Relaxed structures from a DFT study of these cases:
- Sb in place of one Ir atom in the top plane of the stepped Ir(211) surface
- Sb in place of one Ir atom 0.7 Å below the stepped Ir(211) surface
- Sb in place of one Ir atom 2.2 Å below the stepped Ir(211) surface
- Sb in place of one Ir atom 4.6 Å below the stepped Ir(211) surface

They can include metastable forms, forms that only their symmetry keeps from distorting, and reference structures, such as a clean host or a free molecule. Many lattices were held, and may come from another functional. Learned potentials proposed many of the starting structures, and made any amorphous part.

A slab (55 Ir and 1 Sb atoms), relaxed in rev-vdW-DF2 with the first 16 atoms held:
56
Lattice="8.6346 0 0 -1.7269 8.4602 0 0 0 23.7" pbc="T T F"
Ir 4.317 1.762 5.5
Ir 6.044 3.878 5.5
Ir -0.864 5.993 5.5
Ir 0.864 8.108 5.5
Ir 6.908 1.41 6.288
Ir 0 3.525 6.288
Ir 1.727 5.64 6.288
Ir 3.454 7.755 6.288
Ir 0.864 1.058 7.076
Ir 2.59 3.173 7.076
Ir 4.317 5.288 7.076
Ir 6.044 7.403 7.076
Ir 3.454 0.705 7.865
Ir 5.181 2.82 7.865
Ir 6.908 4.935 7.865
Ir 0 7.05 7.865
Ir 6.061 0.333 8.626
Ir 7.789 2.449 8.626
Ir 0.885 4.569 8.626
Ir 2.612 6.685 8.626
Ir 1.739 2.105 9.433
Ir 3.469 4.218 9.43
Ir 5.192 6.337 9.432
Ir -1.712 8.448 9.43
Ir 4.327 1.755 10.204
Ir 6.05 3.871 10.201
Ir -0.855 5.989 10.201
Ir 0.873 8.099 10.204
Ir 6.921 1.406 10.967
Ir 0.005 3.521 10.983
Ir 1.733 5.628 10.967
Ir 3.459 7.751 10.986
Ir 0.868 1.056 11.789
Ir 2.593 3.169 11.789
Ir 4.319 5.289 11.789
Ir 6.044 7.401 11.789
Ir 5.177 2.822 12.539
Ir 6.912 4.932 12.533
Ir -0.002 7.054 12.539
Ir 3.457 0.703 12.56
Ir 6.071 0.333 13.334
Ir 7.787 2.442 13.318
Ir 0.892 4.572 13.318
Ir 2.615 6.676 13.334
Ir 1.744 2.102 14.21
Ir 3.468 4.226 14.19
Ir 5.212 6.32 14.17
Ir -1.72 8.447 14.19
Ir 4.302 1.783 14.854
Ir 6.031 3.871 14.852
Ir -0.858 6.007 14.852
Ir 0.841 8.118 14.854
Ir 6.914 1.521 15.596
Ir -0.064 3.577 15.571
Ir 1.621 5.612 15.596
Sb 3.527 7.696 15.909

A slab (55 Ir and 1 Sb atoms), relaxed in rev-vdW-DF2 with the first 16 atoms held:
56
Lattice="8.6346 0 0 -1.7269 8.4602 0 0 0 23.7" pbc="T T F"
Ir 4.317 1.762 5.5
Ir 6.044 3.878 5.5
Ir -0.864 5.993 5.5
Ir 0.864 8.108 5.5
Ir 6.908 1.41 6.288
Ir 0 3.525 6.288
Ir 1.727 5.64 6.288
Ir 3.454 7.755 6.288
Ir 0.864 1.058 7.076
Ir 2.59 3.173 7.076
Ir 4.317 5.288 7.076
Ir 6.044 7.403 7.076
Ir 3.454 0.705 7.865
Ir 5.181 2.82 7.865
Ir 6.908 4.935 7.865
Ir 0 7.05 7.865
Ir 6.061 0.339 8.624
Ir 7.794 2.451 8.618
Ir 0.886 4.564 8.625
Ir 2.611 6.679 8.618
Ir 1.741 2.102 9.432
Ir 3.469 4.219 9.431
Ir 5.19 6.339 9.428
Ir -1.719 8.453 9.428
Ir 4.324 1.757 10.21
Ir 6.055 3.877 10.197
Ir -0.866 5.995 10.206
Ir 0.866 8.098 10.197
Ir 6.912 1.406 10.97
Ir 0.005 3.525 10.979
Ir 1.728 5.636 10.978
Ir 3.458 7.751 10.969
Ir 0.868 1.053 11.789
Ir 2.602 3.163 11.803
Ir 4.322 5.284 11.789
Ir 6.043 7.404 11.789
Ir 6.897 4.941 12.531
Ir -0.008 7.059 12.531
Ir 3.468 0.712 12.558
Ir 5.177 2.805 12.557
Ir 6.046 0.35 13.305
Ir 7.789 2.441 13.332
Ir 0.885 4.565 13.328
Ir 2.619 6.685 13.332
Ir 1.739 2.096 14.169
Ir 3.474 4.223 14.168
Ir 5.188 6.341 14.188
Ir -1.722 8.454 14.189
Ir 6.083 3.914 14.855
Ir -0.869 5.997 14.867
Ir 0.835 8.062 14.853
Ir 6.733 1.486 15.535
Ir 3.342 7.912 15.535
Ir -0.05 3.579 15.58
Ir 1.662 5.678 15.58
Sb 3.971 2.048 15.888

A slab (55 Ir and 1 Sb atoms), relaxed in rev-vdW-DF2 with the first 16 atoms held:
56
Lattice="8.6346 0 0 -1.7269 8.4602 0 0 0 23.7" pbc="T T F"
Ir 4.317 1.762 5.5
Ir 6.044 3.878 5.5
Ir -0.864 5.993 5.5
Ir 0.864 8.108 5.5
Ir 6.908 1.41 6.288
Ir 0 3.525 6.288
Ir 1.727 5.64 6.288
Ir 3.454 7.755 6.288
Ir 0.864 1.058 7.076
Ir 2.59 3.173 7.076
Ir 4.317 5.288 7.076
Ir 6.044 7.403 7.076
Ir 3.454 0.705 7.865
Ir 5.181 2.82 7.865
Ir 6.908 4.935 7.865
Ir 0 7.05 7.865
Ir 6.06 0.34 8.62
Ir 7.794 2.452 8.617
Ir 0.884 4.566 8.629
Ir 2.61 6.679 8.618
Ir 1.742 2.102 9.434
Ir 3.469 4.218 9.434
Ir 5.193 6.339 9.419
Ir -1.718 8.45 9.419
Ir 4.327 1.755 10.213
Ir 6.055 3.871 10.196
Ir -0.866 5.995 10.212
Ir 0.872 8.098 10.196
Ir 6.913 1.403 10.964
Ir 0.004 3.522 10.977
Ir 1.73 5.636 10.977
Ir 3.461 7.752 10.964
Ir 0.864 1.045 11.774
Ir 2.602 3.163 11.806
Ir 4.33 5.29 11.774
Ir 6.043 7.403 11.788
Ir 6.893 4.94 12.541
Ir -0.008 7.064 12.541
Ir 3.473 0.715 12.577
Ir 5.175 2.8 12.577
Ir 6.038 0.358 13.309
Ir 7.795 2.442 13.335
Ir 0.881 4.569 13.315
Ir 2.62 6.68 13.335
Ir 1.746 2.077 14.149
Ir 3.495 4.219 14.15
Ir 5.193 6.33 14.196
Ir -1.709 8.452 14.196
Ir 6.063 3.876 14.843
Ir 0.869 8.09 14.843
Ir -0.851 5.982 14.873
Ir 6.739 1.417 15.53
Ir 3.414 7.921 15.53
Ir -0.054 3.569 15.582
Ir 1.673 5.685 15.582
Sb 2.499 3.248 16.483

A slab (55 Ir and 1 Sb atoms), relaxed in rev-vdW-DF2 with the first 16 atoms held:
56
Lattice="8.6346 0 0 -1.7269 8.4602 0 0 0 23.7" pbc="T T F"
Ir 4.317 1.762 5.5
Ir 6.044 3.878 5.5
Ir -0.864 5.993 5.5
Ir 0.864 8.108 5.5
Ir 6.908 1.41 6.288
Ir 0 3.525 6.288
Ir 1.727 5.64 6.288
Ir 3.454 7.755 6.288
Ir 0.864 1.058 7.076
Ir 2.59 3.173 7.076
Ir 4.317 5.288 7.076
Ir 6.044 7.403 7.076
Ir 3.454 0.705 7.865
Ir 5.181 2.82 7.865
Ir 6.908 4.935 7.865
Ir 0 7.05 7.865
Ir 6.063 0.337 8.624
Ir 7.795 2.456 8.612
Ir 0.884 4.566 8.627
Ir 2.606 6.677 8.612
Ir 1.739 2.103 9.435
Ir 3.468 4.221 9.435
Ir 5.196 6.335 9.429
Ir -1.714 8.448 9.429
Ir 4.332 1.75 10.212
Ir 6.05 3.873 10.205
Ir -0.848 5.979 10.196
Ir 0.869 8.102 10.205
Ir 6.939 1.429 10.951
Ir 0.017 3.523 10.982
Ir 1.732 5.623 10.982
Ir 3.442 7.72 10.951
Ir 0.852 1.05 11.796
Ir 2.596 3.168 11.795
Ir 4.322 5.3 11.796
Ir 6.071 7.38 11.8
Ir 3.424 0.716 12.546
Ir 5.163 2.846 12.546
Ir 6.907 4.933 12.545
Ir 0.001 7.051 12.545
Ir 7.825 2.475 13.342
Ir 0.893 4.558 13.343
Ir 2.594 6.643 13.342
Sb 6.069 0.332 13.355
Ir 1.745 2.093 14.217
Ir 3.478 4.215 14.216
Ir 5.219 6.265 14.26
Ir -1.642 8.437 14.259
Ir 4.298 1.778 14.924
Ir 6.055 3.841 14.885
Ir -0.848 5.979 14.863
Ir 0.9 8.103 14.885
Ir 6.887 1.463 15.62
Ir -0.036 3.562 15.598
Ir 1.684 5.667 15.598
Ir 3.397 7.764 15.62

A slab (55 Ir and 1 Sb atoms), relaxed in rev-vdW-DF2 with the first 16 atoms held:
56
Lattice="8.6346 0 0 -1.7269 8.4602 0 0 0 23.7" pbc="T T F"
Ir 4.317 1.762 5.5
Ir 6.044 3.878 5.5
Ir -0.864 5.993 5.5
Ir 0.864 8.108 5.5
Ir 6.908 1.41 6.288
Ir 0 3.525 6.288
Ir 1.727 5.64 6.288
Ir 3.454 7.755 6.288
Ir 0.864 1.058 7.076
Ir 2.59 3.173 7.076
Ir 4.317 5.288 7.076
Ir 6.044 7.403 7.076
Ir 3.454 0.705 7.865
Ir 5.181 2.82 7.865
Ir 6.908 4.935 7.865
Ir 0 7.05 7.865
Ir 6.066 0.339 8.625
Ir 7.788 2.448 8.625
Ir 0.872 4.552 8.611
Ir 2.622 6.695 8.611
Ir 1.732 2.122 9.441
Ir 3.486 4.203 9.418
Ir 5.175 6.338 9.441
Ir -1.721 8.455 9.444
Ir 4.324 1.756 10.213
Ir 6.052 3.872 10.213
Ir -0.894 5.993 10.206
Ir 0.857 8.138 10.206
Ir 6.915 1.404 11.007
Ir -0.029 3.47 11
Sb 1.727 5.64 11.004
Ir 3.502 7.795 11.001
Ir 0.868 1.052 11.82
Ir 2.613 3.135 11.828
Ir 4.358 5.273 11.828
Ir 6.051 7.399 11.82
Ir 3.455 0.685 12.571
Ir 5.181 2.82 12.562
Ir 6.927 4.938 12.57
Ir -0.036 7.079 12.603
Ir 6.076 0.334 13.36
Ir 7.795 2.44 13.36
Ir 0.884 4.551 13.397
Ir 2.625 6.684 13.397
Ir 1.749 2.095 14.235
Ir 3.467 4.219 14.232
Ir 5.204 6.328 14.236
Ir -1.72 8.454 14.25
Ir 4.324 1.762 14.888
Ir 6.046 3.871 14.887
Ir -0.859 5.986 14.913
Ir 0.871 8.105 14.913
Ir 6.854 1.455 15.623
Ir -0.076 3.546 15.618
Ir 1.671 5.686 15.626
Ir 3.418 7.826 15.619
